Relaxed structures from a DFT study of these cases:
- an O vacancy near the interface of amorphous Al2O3 on amorphous In3GaZn2O8
- an O vacancy with 2 N in place of 2 O beside it near the interface of amorphous Al2O3 on amorphous In3GaZn2O8

They can include metastable forms and reference structures, such as a clean host or a free molecule. Learned potentials proposed many of the starting structures, and made any amorphous part.

A periodic cell (Al52Ga10In30N2O155Zn20, charge -1, net moment 1 μB), relaxed in r2SCAN:
269
Lattice="11 0 0 0 11 0 0 0 26.1985" pbc="T T T"
O 7.538 9.457 0.245
O 0.351 10.059 0.191
In 8.24 3.489 0.411
O 5.548 7.129 0.633
In 2.551 3.7 0.662
Zn 6.955 0.227 0.832
Zn 3.616 0.327 0.793
O 9.214 5.165 0.998
Ga 5.725 5.234 1.06
In 3.461 7.414 1.094
In 9.394 9.093 1.096
O 5.967 3.159 1.162
O 1.309 7.703 1.153
O 3.85 5.177 1.422
In 0.081 5.997 1.428
Zn 0.048 2.378 1.63
O 9.18 2.215 1.725
O 3.283 9.64 1.718
O 3.286 2.009 1.95
Zn 1.351 9.716 1.932
O 1.046 3.917 2.29
O 5.837 0.085 2.425
O 9.401 7.463 2.402
O 8.834 10.531 2.548
O 0.866 0.761 2.58
Zn 8.446 5.688 2.719
In 5.323 2.1 2.825
O 6.511 5.568 2.777
O 3.944 7.215 3.147
Zn 4.134 5.14 3.43
Ga 10.31 0.07 3.507
Ga 2.324 1.511 3.521
O 0.193 9.392 3.545
In 4.305 9.418 3.545
Zn 8.869 2.699 3.556
O 0.532 6.453 3.59
O 7.161 1.942 3.933
O 9.436 4.477 4.007
Ga 10.161 7.687 4.105
In 7.259 10.669 4.141
Zn 2.284 7.054 4.207
O 6.162 8.872 4.214
O 3.55 0.327 4.267
O 4.705 3.484 4.268
In 0.643 4.374 4.332
O 10.081 1.487 4.621
In 6.402 6.816 4.6
O 2.636 5.243 4.808
O 1.775 2.515 4.984
O 8.519 7.065 5.005
O 2.926 8.642 5.144
Zn 1.18 9.442 5.228
O 8.854 10.13 5.531
In 6.378 2.783 5.688
O 6.866 4.891 5.779
O 6.327 0.466 5.95
O 10.836 8.077 5.857
Zn 4.296 0.465 6.037
In 8.965 4.946 6.072
In 3.196 3.835 6.165
O 0.09 4.771 6.316
O 5.217 6.836 6.32
In 9.327 0.96 6.505
Zn 1.264 1.564 6.733
O 4.546 2.318 6.681
O 8.299 2.855 6.715
O 1.209 10.627 6.683
In 8.821 8.378 6.806
Zn 0.35 6.518 7.05
In 3.798 8.108 7.012
Zn 5.976 5.424 7.467
O 4.345 10.147 7.485
O 9.357 6.441 7.636
O 2.16 2.904 7.853
O 1.698 7.702 7.853
In 6.47 10.681 7.923
O 10.724 1.54 7.966
O 4.168 4.742 7.955
O 7.1 8.661 7.981
Ga 0.861 9.434 8.009
O 8.386 0.436 8.323
O 10.096 9.225 8.647
In 4.19 2.587 8.771
In 8.015 2.699 8.832
O 6.109 1.649 8.931
O 7.045 4.669 8.991
O 4.186 7.853 9.104
In 0.604 3.014 9.319
Zn 8.842 5.571 9.284
O 9.694 3.857 9.591
O 1.668 9.755 9.638
In 3.797 10.017 9.582
In 9.844 0.261 9.846
O 3.428 1.015 9.804
In 3.758 5.623 9.782
In 6.302 7.951 9.818
Zn 1.812 7.865 10
Ga 9.804 8.236 10.233
O 5.87 10.014 10.243
O 0.08 6.957 10.444
O 8.267 7.216 10.38
O 2.038 4.201 10.523
O 4.656 3.628 10.58
O 0.342 1.389 10.667
O 8.268 1.565 10.74
Zn 6.336 1.043 10.765
O 5.498 6.29 10.862
Zn 6.386 4.505 10.989
Zn 2.063 0.618 11.085
O 2.696 6.742 11.268
O 9.818 9.668 11.417
In 0.955 5.579 11.751
O 3.234 10.029 11.824
Ga 3.327 3.428 11.906
In 9.062 2.782 12.195
Zn 8.146 6.448 12.228
Zn 5.171 10.051 12.292
O 10.759 3.982 12.434
N 7.714 4.613 12.388
O 5.511 0.961 12.471
O 2.451 1.955 12.511
In 4.364 6.629 12.711
O 5.77 8.289 12.774
O 3.908 4.66 13.07
Ga 9.928 9.223 13.23
O 10.207 1.353 13.352
O 8.619 7.869 13.388
Ga 1.012 1.629 13.599
In 2.483 9.464 13.64
O 0.575 8.496 13.69
O 0.863 5.785 13.869
Ga 6.209 1.409 14.083
Al 10.977 4.324 14.144
O 3.246 7.6 14.101
N 7.735 2.455 14.235
Al 7.764 4.296 14.21
O 1.469 0.087 14.501
In 6.955 8.573 14.477
O 6.396 10.576 14.722
O 0.941 3.038 14.788
O 9.413 10.045 14.824
O 9.43 4.727 14.882
Al 0.784 7.178 14.887
In 9.169 1.175 15.237
O 7.181 5.673 15.269
O 5.294 1.602 15.845
O 10.208 7.317 15.759
O 3.031 9.428 15.784
Al 8.881 6.136 15.949
Al 3.571 7.663 15.925
O 5.606 7.744 15.93
O 4.034 5.872 16.029
O 1.845 6.882 16.235
Al 9.752 9.004 16.239
Al 1.792 10.597 16.22
Al 6.16 0.125 16.398
O 2.944 3.525 16.448
Al 5.718 5.883 16.378
O 8.084 8.352 16.538
Al 1.24 2.729 16.55
O 10.378 2.129 16.705
Al 2.483 5.229 16.673
O 7.862 0.388 16.855
O 1.995 1.177 16.904
Al 4.525 2.874 16.871
O 0.268 9.776 16.91
O 5.749 4.173 17.127
O 0.565 4.35 17.119
O 8.841 5.189 17.448
O 5.487 9.869 17.409
Al 9.791 3.634 17.455
Al 6.532 8.291 17.459
O 8.039 2.914 17.856
O 6.588 6.425 17.941
O 3.808 7.816 17.893
Al 7.24 4.478 18.073
O 2.569 10.327 18.279
Al 7.929 1.265 18.38
O 4.24 2.017 18.398
Al 4.056 9.462 18.352
O 2.514 5.358 18.459
Al 2.552 1.193 18.7
Al 0.806 9.677 18.661
O 1.413 2.609 18.861
Al 2.659 7.012 18.954
Al 1.075 4.432 19.055
O 6.466 0.634 19.163
O 10.162 3.535 19.24
O 1.285 8.058 19.17
O 6.813 8.575 19.219
O 10.11 9.136 19.262
O 9.309 0.949 19.426
O 10.992 5.803 19.461
O 0.718 0.226 19.614
Al 10.875 1.898 19.59
Al 7.177 6.84 19.676
O 7.466 4.798 19.842
Al 5.073 1.595 19.944
Al 10.628 7.491 19.915
Al 9.402 5.084 19.998
O 8.882 6.854 20.061
O 4.518 9.421 20.145
Al 6.369 10.03 20.276
Al 9.482 10.4 20.278
O 3.348 0.964 20.4
O 3.38 6.844 20.558
O 1.793 4.367 20.916
O 5.886 6.44 20.856
O 5.898 2.887 20.951
O 7.958 10.233 21.066
O 0.411 1.933 21.328
Al 6.1 4.688 21.309
Al 4.785 7.822 21.289
O 5.559 0.418 21.381
Al 0.92 0.216 21.504
Al 3.781 10.563 21.473
Al 2.909 5.543 21.643
O 0.128 7.464 21.632
O 2.076 9.874 21.568
O 9.803 4.667 21.664
O 10.384 10.415 21.777
O 6.139 8.821 21.964
Al 1.358 3.137 22.101
O 4.33 4.611 22.198
Al 6.473 1.729 22.293
Al 1.683 8.186 22.396
Al 0.088 5.783 22.545
O 3.6 8.281 22.602
Al 7.53 9.591 22.65
O 8.14 2.297 22.691
O 7.149 4.873 22.824
O 1.86 6.335 22.825
O 2.748 2.439 23.008
Al 8.781 4.093 22.99
O 3.973 10.941 23.297
O 0.622 4.072 23.355
O 1.01 0.438 23.463
Al 4.119 3.438 23.519
O 8.93 8.889 23.484
Al 10.401 9.978 23.46
O 7.011 0.086 23.579
O 5.566 2.423 23.682
O 9.798 5.898 23.796
Al 2.647 0.889 23.899
O 0.715 8.813 23.87
O 4.95 6.403 24.112
Al 4.1 7.882 24.221
Al 8.497 1.474 24.255
Al 6.505 5.742 24.251
Al 9.193 7.374 24.441
Al 5.392 10.779 24.359
O 9.802 0.311 24.573
O 9.31 3.355 24.604
O 5.344 9.074 24.826
O 7.502 7.093 24.859
Al 0.037 3.846 24.978
O 3.977 3.38 25.302
O 2.774 8.024 25.35
Al 0.521 0.6 25.353
O 2.344 0.642 25.578
Al 5.658 2.576 25.596
O 6.555 4.567 25.576
Al 0.982 8.394 25.63
O 7.435 1.767 25.659
O 5.165 0.754 25.825
O 10.219 7.775 25.807
Al 6.505 8.193 25.847
O 0.421 2.318 25.863
O 0.995 4.932 25.992

A periodic cell (Al52Ga10In30N2O155Zn20, charge -2), relaxed in r2SCAN:
269
Lattice="11 0 0 0 11 0 0 0 26.1985" pbc="T T T"
O 7.543 9.45 0.24
O 0.358 10.049 0.179
In 8.226 3.487 0.43
O 5.539 7.124 0.623
In 2.557 3.693 0.669
Zn 6.989 0.227 0.846
Zn 3.625 0.323 0.799
O 9.226 5.163 0.976
Ga 5.723 5.229 1.057
In 3.453 7.41 1.095
O 1.3 7.691 1.145
In 9.396 9.073 1.105
O 5.968 3.149 1.16
O 3.851 5.175 1.42
In 0.098 5.969 1.447
Zn 0.049 2.362 1.638
O 9.179 2.212 1.724
O 3.285 9.631 1.708
O 3.288 2.006 1.946
Zn 1.353 9.709 1.931
O 1.04 3.916 2.283
O 5.844 0.081 2.415
O 9.403 7.447 2.413
O 8.838 10.531 2.532
O 0.868 0.743 2.576
Zn 8.46 5.673 2.709
In 5.324 2.092 2.832
O 6.525 5.559 2.76
O 3.941 7.216 3.142
Zn 4.153 5.153 3.435
Ga 10.308 0.049 3.52
Ga 2.328 1.493 3.517
O 0.194 9.373 3.541
In 4.318 9.412 3.538
Zn 8.879 2.696 3.561
O 0.545 6.444 3.597
O 7.17 1.932 3.927
O 9.454 4.476 4.004
Ga 10.174 7.674 4.116
In 7.271 10.658 4.143
Zn 2.296 7.054 4.227
O 6.182 8.858 4.192
O 3.576 0.329 4.258
O 4.725 3.493 4.268
In 0.662 4.362 4.341
O 10.102 1.491 4.606
In 6.432 6.807 4.598
O 2.647 5.24 4.809
O 1.795 2.514 4.97
O 8.545 7.059 5.03
O 2.94 8.652 5.148
Zn 1.19 9.435 5.224
O 8.898 10.119 5.505
In 6.407 2.779 5.688
O 6.896 4.886 5.776
O 10.864 8.06 5.87
O 6.353 0.446 5.952
Zn 4.323 0.465 6.032
In 8.99 4.947 6.077
In 3.243 3.829 6.153
O 0.111 4.758 6.332
O 5.224 6.816 6.3
In 9.368 0.947 6.495
Zn 1.275 1.578 6.719
O 4.585 2.308 6.681
O 8.329 2.846 6.711
O 1.117 10.646 6.659
In 8.851 8.372 6.826
In 3.835 8.116 7.008
Zn 0.384 6.508 7.063
Zn 6.011 5.43 7.462
O 4.346 10.158 7.491
O 9.398 6.421 7.67
O 2.198 2.896 7.825
O 1.713 7.719 7.879
In 6.482 10.671 7.934
O 10.73 1.601 7.96
O 4.225 4.713 7.964
O 7.128 8.655 7.989
Ga 0.86 9.449 8.002
O 8.413 0.419 8.302
O 10.114 9.202 8.693
In 4.215 2.589 8.777
In 8.019 2.662 8.812
O 6.119 1.63 8.945
O 7.085 4.65 8.987
O 4.28 7.849 9.077
In 0.635 3.059 9.28
Zn 8.869 5.554 9.309
O 1.667 9.805 9.63
In 3.812 10.011 9.594
O 9.682 3.815 9.723
In 3.794 5.673 9.748
O 3.422 1.023 9.809
In 6.348 7.958 9.849
In 9.842 0.242 9.856
Zn 1.733 7.893 9.985
Ga 9.858 8.205 10.293
O 5.886 10.023 10.257
O 2.076 4.254 10.405
O 8.303 7.202 10.407
O 4.706 3.601 10.633
O 0.125 6.944 10.625
O 0.3 1.448 10.669
O 8.279 1.548 10.738
Zn 6.354 1.059 10.801
O 5.539 6.258 10.895
Zn 2.018 0.597 11.045
Zn 6.449 4.485 10.963
O 2.794 6.907 11.194
O 9.852 9.664 11.457
Ga 3.259 3.388 11.789
O 3.221 10.028 11.831
In 9.3 2.928 11.906
In 1.277 5.629 11.94
Zn 8.229 6.419 12.249
Zn 5.16 10.065 12.293
O 10.956 4.054 12.427
N 7.805 4.57 12.356
O 5.475 0.974 12.482
O 2.435 1.927 12.478
In 4.381 6.685 12.667
O 5.812 8.312 12.75
O 3.341 4.85 12.86
O 10.176 1.523 13.336
Ga 9.932 9.204 13.259
O 8.637 7.842 13.435
Ga 0.999 1.654 13.584
In 2.469 9.464 13.646
O 0.569 8.505 13.796
O 0.823 5.828 14.02
Ga 6.156 1.399 14.106
O 3.308 7.626 14.102
Al 7.79 4.232 14.177
Al 0.012 4.316 14.156
N 7.614 2.459 14.371
O 1.429 0.1 14.485
In 6.954 8.581 14.486
O 6.349 10.565 14.73
O 0.982 3.037 14.804
O 9.41 10.088 14.814
O 9.443 4.678 14.867
Al 0.717 7.212 15.018
In 9.122 1.225 15.198
O 7.188 5.648 15.244
O 2.988 9.428 15.796
O 5.222 1.561 15.888
Al 8.887 6.057 15.921
O 10.133 7.336 15.855
Al 3.577 7.667 15.925
O 5.591 7.732 15.93
O 4.03 5.857 16.007
Al 1.747 10.606 16.199
O 1.856 6.907 16.294
Al 9.685 9.063 16.262
Al 6.144 0.114 16.408
Al 5.721 5.873 16.365
O 2.94 3.519 16.473
O 8.01 8.497 16.542
Al 1.234 2.72 16.558
O 10.37 2.119 16.694
Al 2.483 5.225 16.674
O 7.844 0.386 16.86
O 1.984 1.165 16.919
Al 4.512 2.858 16.901
O 0.238 9.788 16.919
O 5.734 4.168 17.138
O 0.556 4.34 17.132
O 8.832 5.157 17.439
O 5.455 9.868 17.422
Al 9.778 3.604 17.464
Al 6.497 8.301 17.463
O 8.028 2.897 17.883
O 6.599 6.423 17.924
O 3.817 7.809 17.904
Al 7.23 4.46 18.072
O 2.552 10.322 18.315
Al 7.912 1.246 18.385
O 4.22 2.022 18.436
Al 4.035 9.458 18.367
O 2.511 5.347 18.464
Al 2.541 1.183 18.718
Al 0.794 9.675 18.666
O 1.399 2.596 18.874
Al 2.647 7.006 18.944
Al 1.066 4.422 19.053
O 6.449 0.622 19.175
O 10.152 3.524 19.248
O 1.271 8.05 19.164
O 6.787 8.564 19.227
O 10.098 9.129 19.269
O 9.294 0.942 19.436
O 10.982 5.794 19.458
O 0.693 0.216 19.632
Al 10.861 1.889 19.606
Al 7.165 6.831 19.666
O 7.456 4.792 19.839
Al 10.617 7.482 19.91
Al 5.061 1.583 19.968
Al 9.392 5.076 19.995
O 8.872 6.845 20.05
O 4.504 9.412 20.157
Al 6.356 10.02 20.282
Al 9.477 10.395 20.288
O 3.328 0.954 20.426
O 3.364 6.84 20.555
O 5.873 6.427 20.846
O 1.782 4.36 20.919
O 5.898 2.874 20.963
O 7.949 10.221 21.067
O 0.399 1.928 21.341
Al 6.094 4.677 21.308
Al 4.777 7.812 21.286
O 5.547 0.406 21.391
Al 0.912 0.21 21.52
Al 3.766 10.546 21.487
Al 2.9 5.537 21.639
O 0.116 7.454 21.628
O 2.059 9.858 21.57
O 9.795 4.662 21.659
O 10.372 10.412 21.791
O 6.133 8.806 21.965
Al 1.351 3.133 22.108
O 4.323 4.604 22.19
Al 6.477 1.709 22.308
Al 1.672 8.178 22.395
Al 0.078 5.776 22.542
O 3.593 8.276 22.6
O 8.141 2.297 22.694
Al 7.517 9.585 22.652
O 7.142 4.872 22.821
O 1.851 6.328 22.822
O 2.744 2.443 23.014
Al 8.779 4.103 22.995
O 3.963 10.933 23.305
O 0.607 4.069 23.357
O 1.017 0.435 23.465
Al 4.12 3.438 23.521
O 8.916 8.88 23.484
Al 10.385 9.965 23.47
O 6.994 0.081 23.569
O 5.564 2.42 23.683
O 9.774 5.889 23.784
Al 2.65 0.895 23.908
O 0.705 8.803 23.865
O 4.938 6.393 24.099
Al 4.095 7.875 24.22
Al 8.525 1.505 24.266
Al 6.494 5.737 24.25
Al 9.179 7.366 24.442
Al 5.387 10.773 24.363
O 9.803 0.309 24.572
O 9.307 3.349 24.603
O 5.341 9.066 24.822
O 7.489 7.088 24.856
Al 0.036 3.836 24.987
O 3.978 3.378 25.301
O 2.766 8.017 25.342
Al 0.525 0.591 25.356
O 2.346 0.65 25.585
Al 5.657 2.566 25.596
O 6.55 4.561 25.57
Al 0.975 8.384 25.628
O 7.439 1.762 25.656
O 5.163 0.752 25.82
O 10.211 7.772 25.797
O 0.407 2.306 25.863
Al 6.502 8.193 25.851
O 1.003 4.923 25.985

A periodic cell (Al52Ga10In30N2O155Zn20, charge -2), relaxed in r2SCAN:
269
Lattice="11 0 0 0 11 0 0 0 26.1985" pbc="T T T"
O 7.551 9.467 0.236
O 0.357 10.064 0.187
In 8.211 3.506 0.441
O 5.529 7.138 0.607
In 2.55 3.696 0.669
Zn 3.632 0.327 0.808
Zn 7.018 0.245 0.865
Ga 5.712 5.244 1.05
O 9.231 5.172 0.971
In 3.45 7.423 1.104
In 9.403 9.094 1.101
O 5.964 3.158 1.153
O 1.302 7.71 1.152
O 3.842 5.183 1.415
In 0.095 5.989 1.445
Zn 0.032 2.381 1.649
O 9.162 2.226 1.732
O 3.275 9.639 1.718
O 3.271 2.012 1.945
Zn 1.344 9.733 1.946
O 1.033 3.927 2.29
O 5.831 0.099 2.402
O 9.403 7.462 2.394
O 8.819 10.552 2.527
O 0.847 0.765 2.588
O 6.524 5.575 2.732
Zn 8.455 5.692 2.704
In 5.31 2.104 2.822
O 3.939 7.208 3.151
Zn 4.113 5.142 3.435
Ga 10.282 0.075 3.53
Ga 2.311 1.516 3.527
O 0.171 9.4 3.543
Zn 8.851 2.715 3.571
O 0.526 6.457 3.591
In 4.288 9.418 3.557
O 7.146 1.947 3.933
O 9.426 4.494 4.005
Ga 10.154 7.688 4.106
In 7.24 10.681 4.138
Zn 2.276 7.057 4.225
O 6.163 8.876 4.174
O 3.546 0.335 4.259
O 4.681 3.485 4.254
In 0.621 4.374 4.343
O 10.072 1.51 4.625
In 6.396 6.821 4.564
O 2.612 5.241 4.808
O 1.758 2.519 4.99
O 8.511 7.091 4.996
O 2.91 8.654 5.137
Zn 1.161 9.457 5.234
O 8.856 10.163 5.515
In 6.347 2.802 5.681
O 6.848 4.908 5.69
O 6.296 0.465 5.94
O 10.836 8.087 5.853
Zn 4.265 0.461 6.046
In 8.932 4.963 6.085
In 3.16 3.848 6.186
O 0.064 4.773 6.324
O 5.178 6.847 6.27
In 9.289 1 6.513
Zn 1.25 1.56 6.732
O 4.514 2.318 6.674
O 8.259 2.875 6.721
O 1.262 10.625 6.701
In 8.817 8.401 6.794
In 3.77 8.102 7.015
Zn 0.335 6.525 7.058
Zn 5.949 5.455 7.398
O 4.333 10.137 7.502
O 9.363 6.477 7.631
O 2.131 2.901 7.875
O 1.688 7.711 7.861
In 6.455 10.687 7.91
O 10.714 1.52 7.962
O 4.143 4.74 7.952
O 7.093 8.673 7.982
Ga 0.858 9.452 8.031
O 8.348 0.467 8.327
O 10.084 9.253 8.649
In 4.158 2.577 8.765
O 7.043 4.74 8.817
O 6.064 1.631 8.943
In 7.915 2.774 8.858
O 4.19 7.818 9.117
Zn 8.771 5.583 9.248
In 0.548 3.012 9.31
O 9.654 3.878 9.608
In 3.793 10.011 9.595
O 1.669 9.736 9.666
In 9.791 0.28 9.849
O 3.42 1.009 9.842
In 3.841 5.623 9.797
In 6.293 7.915 9.8
Zn 1.817 7.825 9.985
Ga 9.78 8.249 10.223
O 5.846 9.979 10.311
O 0.062 6.974 10.43
O 8.253 7.213 10.391
O 4.607 3.602 10.584
O 1.98 4.156 10.59
O 0.301 1.392 10.678
Zn 6.309 1.022 10.772
O 8.221 1.583 10.755
O 5.508 6.307 10.991
Zn 2.013 0.608 11.074
O 2.66 6.673 11.276
O 9.767 9.67 11.422
Zn 5.992 4.43 11.691
In 0.838 5.549 11.712
O 3.192 10.041 11.849
Ga 3.253 3.413 11.896
In 8.997 2.755 12.249
Zn 8.075 6.4 12.187
Zn 5.124 10.091 12.308
O 5.523 0.987 12.517
O 2.431 1.936 12.548
O 10.662 3.983 12.495
N 7.685 4.587 12.537
In 4.231 6.68 12.759
O 5.551 8.339 12.95
O 4.226 4.588 12.958
Ga 9.886 9.181 13.221
O 10.192 1.315 13.38
O 8.538 7.856 13.359
Ga 0.988 1.605 13.624
O 0.551 8.485 13.642
In 2.446 9.482 13.649
O 0.916 5.723 13.851
Ga 6.231 1.396 14.133
Al 10.966 4.317 14.191
O 2.985 7.52 14.169
N 7.759 2.43 14.323
Al 7.812 4.275 14.349
In 6.927 8.561 14.484
O 1.458 0.081 14.559
O 0.94 3.02 14.809
Al 0.94 7.161 14.82
O 9.406 9.993 14.847
O 6.439 10.571 14.775
O 9.463 4.704 15.026
In 9.197 1.126 15.28
O 7.205 5.651 15.367
O 10.302 7.288 15.697
O 3.071 9.42 15.783
O 5.314 1.582 15.902
O 4.031 5.859 16.026
Al 8.898 6.217 16.036
Al 3.541 7.644 15.979
O 5.62 7.725 15.962
Al 9.828 8.937 16.217
O 1.835 6.857 16.313
Al 1.83 10.581 16.26
Al 6.192 0.113 16.448
Al 5.713 5.866 16.411
O 2.961 3.509 16.459
Al 1.255 2.712 16.569
O 8.175 8.182 16.574
O 10.402 2.119 16.743
Al 2.476 5.205 16.71
O 7.898 0.351 16.905
O 2.013 1.166 16.938
Al 4.531 2.856 16.912
O 0.301 9.75 16.927
O 0.601 4.345 17.134
O 5.742 4.164 17.174
Al 9.811 3.657 17.439
O 5.526 9.834 17.433
O 8.871 5.223 17.531
Al 6.58 8.252 17.478
O 8.055 2.921 17.845
O 3.81 7.798 17.911
O 6.577 6.407 17.984
Al 7.252 4.483 18.094
O 2.595 10.304 18.279
Al 7.949 1.277 18.399
O 4.237 2.004 18.435
Al 4.084 9.441 18.367
O 2.544 5.334 18.495
Al 2.549 1.174 18.737
Al 0.823 9.668 18.68
O 1.434 2.611 18.882
Al 2.661 6.996 18.974
Al 1.089 4.423 19.079
O 6.477 0.638 19.167
O 10.18 3.537 19.235
O 1.298 8.053 19.197
O 6.847 8.565 19.234
O 10.129 9.139 19.287
O 9.325 0.953 19.448
O 0.014 5.806 19.471
O 0.756 0.236 19.605
Al 10.889 1.903 19.589
Al 7.189 6.829 19.708
O 7.475 4.785 19.867
Al 10.639 7.489 19.933
Al 5.079 1.581 19.971
Al 9.416 5.082 19.984
O 8.896 6.85 20.076
O 4.533 9.403 20.153
Al 6.379 10.019 20.286
Al 9.485 10.4 20.294
O 3.348 0.945 20.43
O 3.389 6.838 20.578
O 1.792 4.368 20.939
O 5.893 6.427 20.873
O 5.911 2.867 20.972
O 7.964 10.24 21.079
O 0.417 1.934 21.33
Al 6.111 4.67 21.321
Al 4.797 7.808 21.311
O 5.565 0.399 21.384
Al 0.939 0.221 21.51
Al 3.786 10.536 21.493
O 0.132 7.462 21.648
O 2.074 9.861 21.565
O 9.818 4.666 21.655
Al 2.917 5.537 21.661
O 10.399 10.424 21.78
O 6.158 8.808 21.963
Al 1.353 3.136 22.119
O 4.338 4.598 22.197
Al 6.495 1.7 22.319
Al 1.686 8.188 22.407
Al 0.093 5.781 22.549
O 3.609 8.302 22.606
O 8.155 2.306 22.698
Al 7.531 9.598 22.664
O 7.157 4.877 22.83
O 1.868 6.337 22.837
O 2.75 2.444 23.016
Al 8.796 4.119 22.994
O 3.975 10.943 23.305
O 0.614 4.074 23.369
O 1.025 0.443 23.461
Al 4.128 3.432 23.524
O 8.938 8.901 23.485
Al 10.409 9.991 23.466
O 6.994 0.092 23.566
O 5.572 2.418 23.686
O 9.779 5.897 23.781
Al 2.657 0.897 23.911
O 0.722 8.823 23.871
O 4.953 6.414 24.071
Al 6.505 5.754 24.249
Al 4.105 7.89 24.229
Al 8.55 1.541 24.279
Al 9.191 7.381 24.439
Al 5.395 10.787 24.371
O 9.816 0.331 24.573
O 9.315 3.36 24.609
O 5.349 9.08 24.823
O 7.499 7.107 24.852
Al 0.038 3.85 25
O 3.98 3.382 25.301
O 2.773 8.026 25.347
Al 0.533 0.605 25.367
O 2.352 0.651 25.586
Al 5.656 2.567 25.599
O 6.549 4.583 25.572
Al 0.983 8.399 25.634
O 7.446 1.774 25.658
O 5.163 0.762 25.824
O 10.222 7.784 25.794
O 0.418 2.321 25.874
Al 6.509 8.208 25.852
O 1.006 4.94 25.99
